Relaxed structures: R-3c Al2O3(0001) on R-3m Ba3P2O8(0001)

4 cells of Al2O3(0001) on 3 of Ba3P2O8(0001), with [1-210] along [10-10]; the film is strained by +1.7% and +1.7% in the plane and −0.7% along its normal. The learned potential PET-MAD placed the film on the substrate, for up to three pairs of terminations. DFT then relaxed up to 6 Å on each side of the interface, with the rest of the substrate held and the rest of the film rigid, and the same atoms of each slab alone.

The interface (64 Al, 27 Ba, 168 O and 18 P atoms), relaxed in r2SCAN+rVV10:
277
Lattice="0 9.6562 0 -8.3626 -4.8281 0 0 0 50.4" pbc="T T F"
Ba -5.574 -0.001 6.94
Ba -8.362 4.827 6.94
Ba -2.787 4.827 6.94
O -6.828 -2.487 7.373
O -2.795 0.162 7.366
O -7.106 2.331 7.375
O -4.04 2.342 7.373
O -1.531 2.331 7.375
O -5.583 4.99 7.366
O -0.008 4.99 7.366
O -4.319 7.159 7.375
O -1.253 7.17 7.373
P -5.577 -3.219 7.909
P -2.789 1.609 7.909
P -0.002 6.437 7.909
Ba -2.787 -1.606 9.41
Ba -5.574 3.222 9.41
Ba 0.001 3.222 9.41
O -5.574 -0.002 9.464
O -2.79 1.602 9.452
O -2.787 4.827 9.464
O -5.578 6.43 9.452
O -0.003 6.43 9.452
O 0.001 9.655 9.464
P -5.575 0 11.004
P 0 0 11.004
P -2.787 4.828 11.004
O -6.835 -0.727 11.526
O -4.315 -0.727 11.526
O -1.26 -0.727 11.526
O -5.575 1.455 11.526
O 0 1.455 11.526
O -7.103 4.101 11.526
O -4.047 4.101 11.526
O -1.528 4.101 11.526
O -2.788 6.283 11.526
Ba -5.575 -3.219 12.066
Ba -2.788 1.609 12.066
Ba 0 6.438 12.066
Ba -2.788 -1.609 13.792
Ba -5.575 3.219 13.792
Ba 0 3.219 13.792
O -7.103 -4.101 14.332
O -5.575 -1.455 14.332
O -6.835 0.727 14.332
O -4.315 0.727 14.332
O -1.26 0.727 14.332
O -2.788 3.373 14.332
O -4.047 5.556 14.332
O -1.528 5.556 14.332
O 0 8.201 14.332
P -5.575 0 14.862
P 0 0 14.862
P -2.788 4.828 14.862
Ba -5.575 -3.219 16.413
O -2.788 -1.609 16.429
O -5.575 0 16.397
O 0 0 16.397
Ba -2.788 1.609 16.413
O -5.575 3.219 16.429
O 0 3.219 16.429
O -2.788 4.828 16.397
Ba 0 6.438 16.413
P -2.788 -1.609 17.963
P -5.575 3.219 17.963
P 0 3.219 17.963
O -7.103 -2.337 18.493
O -4.047 -2.337 18.493
O -2.788 -0.155 18.493
O -6.835 2.491 18.493
O -4.315 2.491 18.493
O -1.26 2.491 18.493
O -5.575 4.673 18.493
O 0 4.673 18.493
O -1.528 7.319 18.493
Ba -5.575 0 19.034
Ba 0 0 19.034
Ba -2.788 4.828 19.034
Ba -5.575 -3.219 20.759
Ba -2.788 1.609 20.759
Ba 0 6.438 20.759
O -7.09 -0.892 21.258
O -4.052 -0.877 21.31
O -5.558 1.76 21.254
O -0.015 1.759 21.257
O -6.846 3.935 21.254
O -4.319 3.962 21.255
O -1.256 3.962 21.257
O -2.788 6.585 21.31
O -1.52 8.777 21.31
P -2.787 -1.609 21.834
P -5.575 3.219 21.782
P 0 3.219 21.782
O -5.575 3.218 23.311
O -0.001 3.219 23.31
O -2.786 -1.609 23.362
Ba -5.607 0.044 23.416
Ba -8.308 4.837 23.416
Ba -2.804 4.778 23.416
O -7.984 1.419 23.512
O -2.812 2.032 23.512
O -5.928 6.205 23.511
P -8.336 1.598 24.996
P -2.788 1.637 24.996
P -5.595 6.423 24.995
O -5.591 -1.755 25.346
O -1.509 0.895 25.346
O -1.255 5.691 25.348
O -4.054 0.89 25.387
O -8.35 3.069 25.385
O -4.315 5.7 25.384
O -6.777 -3.909 25.876
Ba -8.36 -1.608 25.883
O -7.159 0.912 25.875
O -2.781 3 25.875
Ba -5.572 3.22 25.925
Ba -2.785 -1.609 26.02
Al -6.931 -3.987 27.73
Al -7.011 0.818 27.729
Al -2.771 3.174 27.729
O -6.971 -0.859 28.222
O -0.042 1.645 28.221
O -5.573 1.694 28.228
O -6.892 3.986 28.228
O -4.248 3.982 28.228
O -1.338 4.048 28.222
O -5.533 -3.153 28.319
O -4.224 -0.825 28.318
O -1.385 -0.751 28.319
O -2.747 1.547 28.319
O -2.741 6.41 28.318
O -0.07 6.44 28.319
Al -2.784 -1.608 29.029
Al -4.215 0.822 29.076
Al -8.327 3.246 29.076
Al -4.171 5.594 29.076
Al -8.358 -1.608 29.186
Al -5.606 -1.587 29.34
Al -1.355 0.827 29.34
Al -1.39 5.594 29.34
Al -5.571 3.221 29.44
O -7.055 -2.325 30.409
O -2.86 -0.051 30.364
O -5.48 0.072 30.395
O -4.191 2.27 30.411
O -7.085 2.501 30.411
O -1.269 2.451 30.409
O -8.344 4.716 30.395
O -0.026 4.708 30.409
O -5.437 4.892 30.411
O -2.889 4.874 30.395
O -4.093 7.205 30.364
O -1.397 7.337 30.363
Al -6.959 -4.005 31.227
Al -6.982 0.803 31.227
Al -2.772 3.207 31.227
Al -2.783 -1.607 31.434
Al -4.212 0.82 31.719
Al -8.329 3.244 31.719
Al -4.172 5.598 31.719
Al -8.358 -1.608 31.756
O -8.241 -3.285 32.572
O -5.688 -3.284 32.571
O -4.06 -0.871 32.572
O -1.507 -0.87 32.571
O -6.963 -0.668 32.571
O -8.241 1.543 32.572
O -5.688 1.545 32.571
O -2.782 1.747 32.571
O -4.06 3.957 32.572
O -1.507 3.959 32.571
O -6.963 4.161 32.571
O -2.782 6.575 32.571
Al -5.571 -1.608 33.393
Al -1.389 0.806 33.393
Al -5.571 3.221 33.393
Al -1.389 5.635 33.393
Al -6.965 -4.022 33.894
Al -2.783 -1.608 33.894
Al -6.965 0.806 33.894
Al -2.783 3.22 33.894
O -6.847 -2.345 34.714
O -4.293 -2.345 34.715
O -5.571 -0.134 34.715
O -2.666 0.069 34.714
O -0.112 0.069 34.715
O -1.39 2.28 34.715
O -6.847 2.483 34.714
O -4.293 2.483 34.715
O -5.571 4.694 34.715
O -2.666 4.898 34.714
O -0.112 4.897 34.715
O -1.39 7.109 34.715
Al -8.358 -1.609 35.537
Al -4.176 0.805 35.537
Al -8.358 3.22 35.537
Al -4.176 5.634 35.537
Al -5.57 -1.608 36.038
Al -1.389 0.806 36.038
Al -5.57 3.22 36.038
Al -1.389 5.634 36.038
O -8.357 -3.082 36.858
O -7.082 -0.87 36.859
O -4.176 -0.667 36.858
O -5.454 1.543 36.859
O -2.9 1.545 36.859
O -8.357 1.747 36.858
O -7.082 3.959 36.859
O -1.273 3.957 36.859
O -4.176 4.161 36.858
O -5.454 6.371 36.859
O -2.9 6.373 36.859
O -1.273 8.786 36.859
Al -6.965 -4.022 37.681
Al -2.783 -1.608 37.681
Al -6.965 0.806 37.681
Al -2.783 3.22 37.681
Al -8.358 -1.608 38.181
Al -4.177 0.806 38.181
Al -8.358 3.22 38.181
Al -4.177 5.635 38.181
O -6.965 -2.548 39.003
O -4.059 -2.345 39.002
O -2.784 -0.134 39.003
O -8.241 0.069 39.002
O -5.687 0.069 39.003
O -6.965 2.28 39.003
O -4.059 2.484 39.002
O -1.506 2.483 39.003
O -2.784 4.694 39.003
O -8.241 4.898 39.002
O -5.687 4.897 39.003
O -1.506 7.311 39.003
Al -5.57 -1.608 39.833
Al -1.389 0.806 39.833
Al -5.57 3.22 39.833
Al -1.389 5.634 39.833
Al -6.964 0.806 40.299
Al -2.783 3.22 40.299
Al -6.964 5.634 40.299
Al -2.783 8.048 40.299
O -5.576 -3.106 41.166
O -6.866 -0.853 41.167
O -4.27 -0.864 41.167
O -1.395 -0.692 41.166
O -2.685 1.562 41.167
O -0.088 1.55 41.167
O -5.576 1.722 41.166
O -6.866 3.975 41.167
O -4.27 3.964 41.167
O -1.395 4.136 41.166
O -2.685 6.39 41.167
O -0.088 6.378 41.167
Al -8.359 -1.607 42.163
Al -4.178 0.807 42.163
Al -8.359 3.221 42.163
Al -4.178 5.635 42.163
Al -5.571 -1.607 42.436
Al -1.39 0.807 42.436
Al -5.571 3.221 42.436
Al -1.39 5.635 42.436
O -7.005 -2.328 43.289
O -5.478 -0.005 43.289
O -2.824 0.086 43.289
O -4.231 2.337 43.291
O -1.297 2.409 43.289
O -7.005 2.5 43.289
O -5.478 4.823 43.289
O -0.05 4.752 43.291
O -2.824 4.914 43.289
O -4.231 7.166 43.291
O -1.297 7.238 43.289
O -0.05 9.58 43.291
Al -6.966 -4.022 43.447
Al -2.785 -1.608 43.447
Al -6.966 0.806 43.447
Al -2.785 3.22 43.447

The strained slab of R-3c Al2O3(0001) alone (64 Al and 96 O atoms), relaxed in r2SCAN+rVV10:
160
Lattice="0 9.6562 0 -8.3626 -4.8281 0 0 0 28.8" pbc="T T F"
Al -6.962 -4.02 6.79
Al -2.781 -1.607 6.79
Al -6.962 0.808 6.79
Al -2.781 3.222 6.79
O -5.514 -3.138 6.894
O -6.922 -0.888 6.894
O -4.269 -0.793 6.894
O -1.333 -0.723 6.894
O -2.741 1.526 6.894
O -0.088 1.621 6.894
O -5.514 1.69 6.894
O -6.922 3.94 6.894
O -4.269 4.035 6.894
O -1.333 4.105 6.894
O -2.74 6.354 6.894
O -0.089 6.449 6.894
Al -8.356 -1.606 7.742
Al -4.175 0.808 7.742
Al -8.356 3.222 7.742
Al -4.175 5.636 7.742
Al -5.568 -1.606 8.014
Al -1.387 0.808 8.015
Al -5.569 3.222 8.015
Al -1.387 5.636 8.015
O -7.062 -2.362 9.018
O -8.349 -0.108 9.018
O -5.476 0.064 9.018
O -2.88 0.052 9.019
O -4.168 2.306 9.018
O -7.062 2.466 9.018
O -1.294 2.479 9.018
O -8.349 4.72 9.018
O -5.476 4.893 9.018
O -2.881 4.881 9.018
O -4.168 7.134 9.018
O -1.294 7.307 9.018
Al -6.962 -4.02 9.892
Al -2.781 -1.606 9.892
Al -6.962 0.808 9.892
Al -2.781 3.222 9.892
Al -8.356 -1.606 10.348
Al -4.175 0.808 10.348
Al -8.356 3.222 10.348
Al -4.175 5.636 10.348
O -8.239 -3.284 11.186
O -5.686 -3.282 11.185
O -4.058 -0.87 11.186
O -1.505 -0.868 11.185
O -6.962 -0.666 11.184
O -8.239 1.544 11.186
O -5.686 1.546 11.185
O -2.78 1.748 11.184
O -4.058 3.958 11.186
O -1.505 3.96 11.185
O -6.962 4.162 11.184
O -2.78 6.576 11.184
Al -5.569 -1.607 12.007
Al -1.387 0.807 12.007
Al -5.569 3.222 12.007
Al -1.387 5.636 12.007
Al -6.963 -4.021 12.507
Al -2.781 -1.607 12.507
Al -6.963 0.808 12.507
Al -2.781 3.222 12.507
O -6.845 -2.344 13.328
O -4.291 -2.344 13.329
O -5.569 -0.133 13.329
O -2.664 0.071 13.328
O -0.11 0.07 13.329
O -1.388 2.281 13.329
O -6.845 2.485 13.328
O -4.291 2.484 13.329
O -5.569 4.696 13.329
O -2.664 4.899 13.328
O -0.11 4.898 13.329
O -1.388 7.11 13.329
Al -8.356 -1.607 14.15
Al -4.174 0.807 14.15
Al -8.356 3.221 14.15
Al -4.174 5.635 14.15
Al -5.568 -1.607 14.651
Al -1.387 0.807 14.651
Al -5.568 3.221 14.651
Al -1.387 5.635 14.651
O -8.355 -3.08 15.472
O -7.08 -0.868 15.472
O -4.174 -0.666 15.472
O -5.452 1.544 15.473
O -2.898 1.546 15.472
O -8.355 1.748 15.472
O -7.08 3.96 15.472
O -1.271 3.958 15.473
O -4.174 4.162 15.472
O -5.452 6.372 15.473
O -2.898 6.374 15.472
O -1.271 8.787 15.473
Al -6.963 -4.021 16.294
Al -2.781 -1.607 16.294
Al -6.963 0.808 16.294
Al -2.781 3.222 16.294
Al -8.356 -1.607 16.795
Al -4.175 0.807 16.795
Al -8.356 3.222 16.795
Al -4.175 5.636 16.795
O -6.963 -2.547 17.616
O -2.782 -0.133 17.616
O -8.239 0.07 17.616
O -5.685 0.07 17.617
O -6.963 2.282 17.616
O -4.057 2.485 17.616
O -1.504 2.484 17.617
O -2.782 4.696 17.616
O -8.239 4.899 17.616
O -5.685 4.898 17.617
O -4.057 7.313 17.616
O -1.504 7.312 17.617
Al -5.568 -1.607 18.447
Al -1.387 0.807 18.447
Al -5.568 3.221 18.447
Al -1.387 5.635 18.447
Al -6.962 0.807 18.913
Al -2.781 3.221 18.913
Al -6.962 5.635 18.913
Al -2.781 8.049 18.913
O -5.574 -3.105 19.78
O -6.864 -0.851 19.781
O -4.268 -0.863 19.781
O -1.393 -0.691 19.78
O -2.683 1.563 19.781
O -0.086 1.552 19.781
O -5.574 1.723 19.78
O -6.864 3.977 19.781
O -4.268 3.966 19.781
O -1.393 4.137 19.78
O -2.683 6.391 19.781
O -0.086 6.38 19.781
Al -8.357 -1.606 20.777
Al -4.176 0.808 20.777
Al -8.357 3.222 20.777
Al -4.176 5.636 20.777
Al -5.569 -1.606 21.049
Al -1.388 0.808 21.049
Al -5.569 3.222 21.049
Al -1.388 5.636 21.049
O -7.003 -2.327 21.903
O -5.476 -0.004 21.903
O -2.822 0.087 21.903
O -4.229 2.338 21.904
O -1.295 2.411 21.903
O -7.003 2.501 21.903
O -5.476 4.824 21.903
O -0.048 4.753 21.904
O -2.822 4.915 21.903
O -4.229 7.167 21.904
O -1.295 7.239 21.903
O -0.048 9.581 21.904
Al -6.964 -4.021 22.061
Al -2.783 -1.607 22.061
Al -6.964 0.807 22.061
Al -2.783 3.221 22.061
